Relaxed structures from a DFT study of the aqueous cleavage of the Si-Ge bond of SiH2(OH)-Ge(GeH3)3 (a cluster model of SiGe) by HF; 3 further explicit waters

They can include metastable forms and fragments. Learned potentials proposed many of the starting structures.

The reactants' complex (1 F, 4 Ge, 19 H, 4 O and 1 Si atoms, singlet), relaxed in B3LYP-D4 in a continuum of water:
29
pbc="F F F"
O -0.051 0.4 -2.318
Si -0.868 -0.968 -1.837
Ge -0.727 -1.342 0.517
Ge 1.57 -1.84 1.192
Ge -2.124 -3.263 1.089
Ge -1.532 0.59 1.771
F 0.856 3.907 -0.009
O 2.582 0.615 -1.567
O -1.097 2.695 -1.476
O 2.219 2.046 0.638
H 1.656 0.503 -1.896
H -0.234 -2.091 -2.572
H -2.297 -0.874 -2.247
H 1.607 -3.063 2.135
H 2.454 -2.163 -0.034
H 2.207 -0.65 1.938
H -3.603 -3.011 0.722
H -2.046 -3.547 2.604
H -1.655 -4.531 0.342
H -2.889 1.083 1.225
H -0.528 1.758 1.701
H -1.721 0.215 3.257
H -0.428 1.279 -2.021
H 2.879 -0.283 -1.348
H 2.382 1.475 -0.172
H -0.428 3.196 -0.96
H -1.346 3.281 -2.208
H 1.445 3.102 0.281
H 1.718 1.482 1.251

The products' complex (1 F, 4 Ge, 19 H, 4 O and 1 Si atoms, singlet), relaxed in B3LYP-D4 in a continuum of water:
29
pbc="F F F"
O -2.177 -1.382 0.961
Si -3.208 -1.003 -0.237
Ge 0.785 0.937 -0.859
Ge 0.819 3.221 -1.709
Ge 0.109 -0.601 -2.624
Ge 2.993 0.309 -0.035
F -4.74 -1.181 0.285
O -1.503 0.227 2.911
O 1.018 -0.785 3.053
O 0.412 -2.441 0.937
H -0.513 -2.13 0.82
H -3.099 0.408 -0.654
H -3.028 -1.977 -1.326
H 1.248 4.22 -0.612
H 1.819 3.339 -2.879
H -0.573 3.645 -2.224
H -1.343 -0.334 -3.075
H 1.03 -0.438 -3.851
H 0.197 -2.067 -2.147
H 3.143 -1.225 0.045
H 4.091 0.846 -0.978
H 3.247 0.888 1.375
H -0.553 -0.044 3.018
H 1.712 -0.154 2.807
H -1.472 1.149 2.613
H -1.968 -0.724 1.7
H 0.918 -1.379 2.267
H 0.864 -2.182 0.119
H -0.229 0.858 0.301

An intermediate (1 F, 4 Ge, 19 H, 4 O and 1 Si atoms, singlet), relaxed in B3LYP-D4 in a continuum of water:
29
pbc="F F F"
O -0.114 -0.342 2.581
Si 1.124 0.451 1.534
Ge 0.639 -0.966 -0.371
Ge 0.913 -3.314 0.275
Ge -1.636 -0.864 -1.259
Ge 2.099 -0.592 -2.292
F 2.223 1.453 0.424
O 0.344 2.662 -1.037
O -2.326 0.885 1.853
O -1.843 2.723 0.25
H -0.116 -1.311 2.591
H 0.476 1.747 1.858
H 2.314 0.034 2.321
H 0.402 -4.284 -0.816
H 2.395 -3.668 0.545
H 0.128 -3.631 1.571
H -2.696 -1.324 -0.23
H -2.028 0.555 -1.725
H -1.77 -1.799 -2.486
H 1.826 0.78 -2.953
H 3.594 -0.62 -1.896
H 1.899 -1.666 -3.39
H 1.106 2.271 -0.54
H 0.267 2.12 -1.839
H -0.934 2.65 -0.257
H -1.523 0.349 2.152
H -2.927 0.248 1.437
H -2.011 1.907 0.93
H -1.825 3.547 0.768

An intermediate (1 F, 4 Ge, 19 H, 4 O and 1 Si atoms, singlet), relaxed in B3LYP-D4 in a continuum of water:
29
pbc="F F F"
O 1.693 -1.919 -0.17
Si 1.192 -3.332 0.499
Ge 0.113 0.735 0.989
Ge 0.005 1.832 3.209
Ge -1.985 -0.567 1.255
Ge -0.949 2.592 -0.271
F -0.267 -3.711 -0.103
O 2.293 1.297 -1.805
O 1.318 -0.93 -2.591
O -1.209 -0.56 -2.574
H 1.365 -1.057 0.234
H 2.113 -4.392 0.062
H 1.024 -3.205 1.957
H -1.363 2.461 3.608
H 0.348 0.858 4.373
H 1.031 2.994 3.353
H -2.441 -1.246 -0.076
H -3.251 0.199 1.744
H -1.833 -1.761 2.243
H -2.268 3.18 0.312
H -0.009 3.819 -0.451
H -1.322 2.192 -1.733
H 1.506 -1.456 -1.756
H 1.92 1.258 -0.899
H -1.585 -0.958 -1.767
H 1.888 2.084 -2.205
H 1.72 -0.003 -2.385
H -1.34 0.398 -2.445
H 0.292 -0.799 -2.607
